Relaxed structures from a DFT study of MoOF adsorbed on Mo(111)

They can include metastable forms and reference structures, such as a clean host or a free molecule. Learned potentials proposed many of the starting structures, and made any amorphous part.

A slab (FMo85O), relaxed in rev-vdW-DF2 with the first 42 atoms held:
87
Lattice="11.7814 0 0 -5.8907 10.203 0 0 0 25" pbc="T T F"
Mo 9.257 0.486 6
Mo 1.683 1.943 6
Mo 5.891 3.401 6
Mo -1.683 4.859 6
Mo 2.525 6.316 6
Mo 6.732 7.774 6
Mo -0.841 9.231 6
Mo 6.732 0.972 6.909
Mo -0.841 2.429 6.909
Mo 3.366 3.887 6.909
Mo 7.574 5.344 6.909
Mo 0 6.802 6.909
Mo 4.208 8.26 6.909
Mo -3.366 9.717 6.909
Mo 0 0 7.818
Mo 4.208 1.458 7.818
Mo 8.415 2.915 7.818
Mo 0.842 4.373 7.818
Mo 5.049 5.83 7.818
Mo -2.525 7.288 7.818
Mo 1.683 8.745 7.818
Mo 9.257 0.486 8.727
Mo 1.683 1.943 8.727
Mo 5.891 3.401 8.727
Mo -1.683 4.859 8.727
Mo 2.525 6.316 8.727
Mo 6.732 7.774 8.727
Mo -0.841 9.231 8.727
Mo 6.732 0.972 9.636
Mo -0.841 2.429 9.636
Mo 3.366 3.887 9.636
Mo 7.574 5.344 9.636
Mo 0 6.802 9.636
Mo 4.208 8.26 9.636
Mo -3.366 9.717 9.636
Mo 0 0 10.545
Mo 4.208 1.458 10.545
Mo 8.415 2.915 10.545
Mo 0.842 4.373 10.545
Mo 5.049 5.83 10.545
Mo -2.525 7.288 10.545
Mo 1.683 8.745 10.545
Mo 9.247 0.49 11.444
Mo 1.686 1.945 11.462
Mo 5.896 3.401 11.474
Mo -1.685 4.855 11.464
Mo 2.524 6.324 11.466
Mo 6.728 7.773 11.467
Mo -0.842 9.235 11.471
Mo 6.725 0.981 12.407
Mo -0.837 2.424 12.385
Mo 3.372 3.881 12.394
Mo 7.568 5.341 12.399
Mo -0.001 6.799 12.391
Mo 4.214 8.254 12.401
Mo -3.362 9.711 12.387
Mo 0.002 -0.001 13.28
Mo 4.212 1.459 13.303
Mo 8.412 2.897 13.314
Mo 0.84 4.366 13.281
Mo 5.035 5.838 13.297
Mo -2.534 7.286 13.292
Mo 1.674 8.763 13.299
Mo 9.281 0.476 14.211
Mo 1.683 1.92 14.262
Mo 5.916 3.4 14.302
Mo -1.702 4.86 14.258
Mo 2.512 6.302 14.267
Mo 6.737 7.78 14.273
Mo -0.838 9.228 14.263
Mo -0.806 2.45 15.024
Mo 3.353 3.881 15.014
Mo 7.557 5.375 15.027
Mo -0.012 6.781 15.011
Mo -3.378 9.706 15.023
Mo 6.646 0.986 15.146
Mo 4.217 8.248 15.066
Mo 0.834 4.369 15.749
Mo -2.543 7.285 15.747
Mo 4.135 1.486 15.776
Mo 8.504 2.945 15.814
Mo 5.022 5.825 15.756
Mo 1.671 8.686 15.785
Mo 0.047 0.013 15.858
Mo 9.213 0.581 16.723
O 7.328 0.155 16.985
F 10.957 0.429 17.783

A slab (FMo85O), relaxed in rev-vdW-DF2 with the first 42 atoms held:
87
Lattice="11.7814 0 0 -5.8907 10.203 0 0 0 25" pbc="T T F"
Mo 9.257 0.486 6
Mo 1.683 1.943 6
Mo 5.891 3.401 6
Mo -1.683 4.859 6
Mo 2.525 6.316 6
Mo 6.732 7.774 6
Mo -0.841 9.231 6
Mo 6.732 0.972 6.909
Mo -0.841 2.429 6.909
Mo 3.366 3.887 6.909
Mo 7.574 5.344 6.909
Mo 0 6.802 6.909
Mo 4.208 8.26 6.909
Mo -3.366 9.717 6.909
Mo 0 0 7.818
Mo 4.208 1.458 7.818
Mo 8.415 2.915 7.818
Mo 0.842 4.373 7.818
Mo 5.049 5.83 7.818
Mo -2.525 7.288 7.818
Mo 1.683 8.745 7.818
Mo 9.257 0.486 8.727
Mo 1.683 1.943 8.727
Mo 5.891 3.401 8.727
Mo -1.683 4.859 8.727
Mo 2.525 6.316 8.727
Mo 6.732 7.774 8.727
Mo -0.841 9.231 8.727
Mo 6.732 0.972 9.636
Mo -0.841 2.429 9.636
Mo 3.366 3.887 9.636
Mo 7.574 5.344 9.636
Mo 0 6.802 9.636
Mo 4.208 8.26 9.636
Mo -3.366 9.717 9.636
Mo 0 0 10.545
Mo 4.208 1.458 10.545
Mo 8.415 2.915 10.545
Mo 0.842 4.373 10.545
Mo 5.049 5.83 10.545
Mo -2.525 7.288 10.545
Mo 1.683 8.745 10.545
Mo 5.887 3.411 11.438
Mo 9.26 0.479 11.471
Mo 1.674 1.945 11.463
Mo -1.679 4.862 11.462
Mo 2.53 6.317 11.47
Mo 6.732 7.77 11.472
Mo -0.839 9.23 11.466
Mo 6.735 0.966 12.395
Mo -0.837 2.425 12.399
Mo 3.362 3.878 12.387
Mo 7.576 5.337 12.399
Mo -0.002 6.802 12.401
Mo 4.209 8.256 12.411
Mo -3.371 9.711 12.395
Mo 0 0.001 13.302
Mo 4.2 1.454 13.263
Mo 8.423 2.908 13.264
Mo 0.841 4.378 13.298
Mo 5.048 5.806 13.317
Mo -2.531 7.284 13.293
Mo 1.672 8.753 13.294
Mo 5.902 3.362 14.184
Mo 9.257 0.512 14.273
Mo 1.7 1.928 14.264
Mo -1.694 4.823 14.262
Mo 2.528 6.338 14.276
Mo 6.714 7.774 14.274
Mo -0.874 9.257 14.267
Mo 6.726 0.961 15.043
Mo -0.828 2.431 15.025
Mo 3.329 3.875 15.041
Mo 7.598 5.346 15.036
Mo -0.011 6.81 15.011
Mo 4.195 8.279 15.029
Mo -3.372 9.725 15.03
Mo 11.779 0 15.75
Mo -2.534 7.288 15.746
Mo 1.659 8.743 15.747
Mo 0.844 4.397 15.756
Mo 5.048 5.726 15.812
Mo 4.16 1.473 15.908
Mo 8.414 2.94 15.931
Mo 5.895 3.327 16.705
O 7.598 3.098 17.645
F 4.622 2.068 17.856

A slab (FMo85O), relaxed in rev-vdW-DF2 with the first 42 atoms held:
87
Lattice="11.7814 0 0 -5.8907 10.203 0 0 0 25" pbc="T T F"
Mo 9.257 0.486 6
Mo 1.683 1.943 6
Mo 5.891 3.401 6
Mo -1.683 4.859 6
Mo 2.525 6.316 6
Mo 6.732 7.774 6
Mo -0.841 9.231 6
Mo 6.732 0.972 6.909
Mo -0.841 2.429 6.909
Mo 3.366 3.887 6.909
Mo 7.574 5.344 6.909
Mo 0 6.802 6.909
Mo 4.208 8.26 6.909
Mo -3.366 9.717 6.909
Mo 0 0 7.818
Mo 4.208 1.458 7.818
Mo 8.415 2.915 7.818
Mo 0.842 4.373 7.818
Mo 5.049 5.83 7.818
Mo -2.525 7.288 7.818
Mo 1.683 8.745 7.818
Mo 9.257 0.486 8.727
Mo 1.683 1.943 8.727
Mo 5.891 3.401 8.727
Mo -1.683 4.859 8.727
Mo 2.525 6.316 8.727
Mo 6.732 7.774 8.727
Mo -0.841 9.231 8.727
Mo 6.732 0.972 9.636
Mo -0.841 2.429 9.636
Mo 3.366 3.887 9.636
Mo 7.574 5.344 9.636
Mo 0 6.802 9.636
Mo 4.208 8.26 9.636
Mo -3.366 9.717 9.636
Mo 0 0 10.545
Mo 4.208 1.458 10.545
Mo 8.415 2.915 10.545
Mo 0.842 4.373 10.545
Mo 5.049 5.83 10.545
Mo -2.525 7.288 10.545
Mo 1.683 8.745 10.545
Mo 1.677 1.936 11.438
Mo 9.259 0.488 11.469
Mo 5.893 3.402 11.464
Mo -1.687 4.86 11.462
Mo 2.53 6.32 11.469
Mo 6.73 7.78 11.469
Mo -0.839 9.224 11.469
Mo 6.738 0.963 12.398
Mo -0.844 2.431 12.387
Mo 3.365 3.883 12.395
Mo 7.57 5.341 12.401
Mo -0.001 6.798 12.396
Mo 4.205 8.254 12.409
Mo -3.361 9.714 12.399
Mo 0.009 0.015 13.316
Mo 4.214 1.454 13.263
Mo 8.412 2.916 13.297
Mo 0.835 4.372 13.267
Mo 5.042 5.817 13.294
Mo -2.534 7.285 13.294
Mo 1.675 8.742 13.299
Mo 1.703 1.962 14.188
Mo 9.255 0.465 14.27
Mo 5.876 3.355 14.262
Mo -1.665 4.865 14.265
Mo 2.503 6.297 14.271
Mo 6.703 7.769 14.272
Mo -0.846 9.259 14.271
Mo 6.739 0.957 15.027
Mo -0.876 2.448 15.041
Mo 3.368 3.884 15.039
Mo 7.565 5.333 15.013
Mo -0.014 6.789 15.023
Mo 4.184 8.239 15.028
Mo -3.353 9.689 15.04
Mo 5.043 5.814 15.746
Mo 1.669 8.729 15.746
Mo 0.031 0.081 15.816
Mo 8.412 2.916 15.755
Mo -2.554 7.275 15.751
Mo 4.192 1.428 15.931
Mo 0.787 4.362 15.901
Mo 1.71 1.998 16.708
O 3.37 1.571 17.646
F 1 3.642 17.853

A slab (FMo85O), relaxed in rev-vdW-DF2 with the first 42 atoms held:
87
Lattice="11.7814 0 0 -5.8907 10.203 0 0 0 25" pbc="T T F"
Mo 9.257 0.486 6
Mo 1.683 1.943 6
Mo 5.891 3.401 6
Mo -1.683 4.859 6
Mo 2.525 6.316 6
Mo 6.732 7.774 6
Mo -0.841 9.231 6
Mo 6.732 0.972 6.909
Mo -0.841 2.429 6.909
Mo 3.366 3.887 6.909
Mo 7.574 5.344 6.909
Mo 0 6.802 6.909
Mo 4.208 8.26 6.909
Mo -3.366 9.717 6.909
Mo 0 0 7.818
Mo 4.208 1.458 7.818
Mo 8.415 2.915 7.818
Mo 0.842 4.373 7.818
Mo 5.049 5.83 7.818
Mo -2.525 7.288 7.818
Mo 1.683 8.745 7.818
Mo 9.257 0.486 8.727
Mo 1.683 1.943 8.727
Mo 5.891 3.401 8.727
Mo -1.683 4.859 8.727
Mo 2.525 6.316 8.727
Mo 6.732 7.774 8.727
Mo -0.841 9.231 8.727
Mo 6.732 0.972 9.636
Mo -0.841 2.429 9.636
Mo 3.366 3.887 9.636
Mo 7.574 5.344 9.636
Mo 0 6.802 9.636
Mo 4.208 8.26 9.636
Mo -3.366 9.717 9.636
Mo 0 0 10.545
Mo 4.208 1.458 10.545
Mo 8.415 2.915 10.545
Mo 0.842 4.373 10.545
Mo 5.049 5.83 10.545
Mo -2.525 7.288 10.545
Mo 1.683 8.745 10.545
Mo -1.684 4.857 11.435
Mo 9.256 0.491 11.464
Mo 1.676 1.95 11.465
Mo 5.891 3.404 11.473
Mo 2.523 6.311 11.466
Mo 6.731 7.776 11.47
Mo -0.836 9.233 11.463
Mo 6.732 0.968 12.397
Mo -0.846 2.426 12.393
Mo 3.369 3.881 12.399
Mo 7.569 5.356 12.401
Mo -0.008 6.802 12.383
Mo 4.215 8.25 12.393
Mo -3.371 9.72 12.388
Mo 11.772 0.009 13.3
Mo 4.194 1.45 13.293
Mo 8.405 2.927 13.303
Mo 0.826 4.372 13.312
Mo 5.066 5.834 13.305
Mo -2.536 7.293 13.278
Mo 1.684 8.734 13.281
Mo -1.695 4.872 14.189
Mo 9.247 0.457 14.255
Mo 1.685 1.942 14.266
Mo 5.878 3.402 14.254
Mo 2.541 6.295 14.26
Mo 6.781 7.763 14.296
Mo -0.864 9.216 14.256
Mo 6.723 0.948 15.007
Mo 3.37 3.869 15.022
Mo 0.023 6.812 15.033
Mo 4.213 8.251 15.012
Mo -3.376 9.729 15.026
Mo -0.846 2.411 15.071
Mo 7.53 5.356 15.158
Mo 4.193 1.452 15.746
Mo 1.69 8.724 15.745
Mo 11.753 0.002 15.764
Mo 8.433 2.85 15.807
Mo 0.796 4.407 15.841
Mo 4.99 5.853 15.774
Mo -2.487 7.431 15.886
Mo -1.683 4.953 16.632
O 8.137 4.468 16.97
F -2.193 6.699 17.796
